Relaxed surfaces of Sc3TiN4 (Cmmm)

Miller indices refer to the conventional cell with roughly a = 6.3 Å, b = 8.9 Å, c = 3.1 Å. A slab's termination, or an adsorbate's site, needn't be the most stable one. Unless it was free, the lattice is the bulk crystal's, which may come from another functional.

A (201) slab with O added as an adsorbate (16 N, 1 O, 12 Sc and 4 Ti atoms), relaxed in r2SCAN with the first 16 atoms held:
33
Lattice="6.2479 0 0 0.0124 6.2479 0 0 0 21.6227" pbc="T T F"
N 6.197 3.168 6.247
N 3.18 6.191 6.247
Sc 1.569 1.566 6.3
Sc 4.685 1.555 6.267
N 3.167 3.161 6.303
Sc 1.565 4.682 6.267
N 6.211 6.198 6.255
Ti 4.68 4.671 6.444
N 4.65 1.597 8.435
N 1.606 4.647 8.435
N 4.671 4.661 8.4
Sc 0.016 0.016 8.468
Sc 3.115 0.009 8.466
N 1.595 1.592 8.462
Sc 0.015 3.115 8.466
Ti 3.106 3.1 8.467
N 0.054 0.054 10.61
N 3.106 3.1 10.62
N 3.083 0.031 10.706
Sc 4.698 1.551 10.718
N 0.037 3.083 10.706
Sc 1.56 4.695 10.718
Sc 4.716 4.706 10.711
Ti 1.521 1.519 10.758
N 1.561 1.559 12.713
N 4.672 1.563 12.874
Sc 3.138 3.133 12.852
Sc 6.248 3.119 12.934
N 1.572 4.669 12.873
N 4.707 4.698 12.85
Sc 3.131 6.242 12.934
Ti 6.246 6.233 13.208
O 0.1 0.097 14.84

A (201) slab with O added as an adsorbate (16 N, 1 O, 12 Sc and 4 Ti atoms), relaxed in r2SCAN with the first 16 atoms held:
33
Lattice="6.2479 0 0 0.0124 6.2479 0 0 0 21.6227" pbc="T T F"
N 6.197 3.168 6.247
N 3.18 6.191 6.247
Sc 1.569 1.566 6.3
Sc 4.685 1.555 6.267
N 3.167 3.161 6.303
Sc 1.565 4.682 6.267
N 6.211 6.198 6.255
Ti 4.68 4.671 6.444
N 4.65 1.597 8.435
N 1.606 4.647 8.435
N 4.671 4.661 8.4
Sc 0.016 0.016 8.468
Sc 3.115 0.009 8.466
N 1.595 1.592 8.462
Sc 0.015 3.115 8.466
Ti 3.106 3.1 8.467
N 3.084 0.058 10.647
N 3.094 3.073 10.6
Ti 1.644 1.568 10.731
Sc 4.672 1.576 10.689
N 0.037 3.132 10.676
Sc 1.611 4.677 10.748
Sc 4.646 4.678 10.737
N 0.029 6.241 10.703
N 1.44 1.506 12.605
Ti 6.22 0.018 12.681
N 4.894 1.471 12.762
Sc 0.026 3.157 12.88
N 1.529 4.75 12.931
N 4.771 4.754 12.897
Sc 3.123 0.14 13.245
Sc 3.138 3.027 13.234
O 3.052 1.663 14.546

A (201) slab (16 N, 12 Sc and 4 Ti atoms), relaxed in r2SCAN with the first 16 atoms held:
32
Lattice="6.2479 0 0 0.0124 6.2479 0 0 0 21.6227" pbc="T T F"
N 6.197 3.168 6.247
N 3.18 6.191 6.247
Sc 1.569 1.566 6.3
Sc 4.685 1.555 6.267
N 3.167 3.161 6.303
Sc 1.565 4.682 6.267
N 6.211 6.198 6.255
Ti 4.68 4.671 6.444
N 4.65 1.597 8.435
N 1.606 4.647 8.435
N 4.671 4.661 8.4
Sc 0.016 0.016 8.468
Sc 3.115 0.009 8.466
N 1.595 1.592 8.462
Sc 0.015 3.115 8.466
Ti 3.106 3.1 8.467
N 0.027 0.027 10.724
N 3.092 0.042 10.687
Ti 1.592 1.589 10.657
Sc 4.683 1.573 10.657
N 0.048 3.091 10.687
N 3.103 3.097 10.661
Sc 1.582 4.68 10.656
Sc 4.682 4.673 10.655
Ti 0.016 0.016 12.677
N 1.531 1.529 12.817
Sc 3.126 3.121 12.821
Sc 3.131 0.005 12.854
N 4.747 1.519 12.873
Sc 0.011 3.132 12.854
N 1.529 4.744 12.872
N 4.748 4.739 12.865
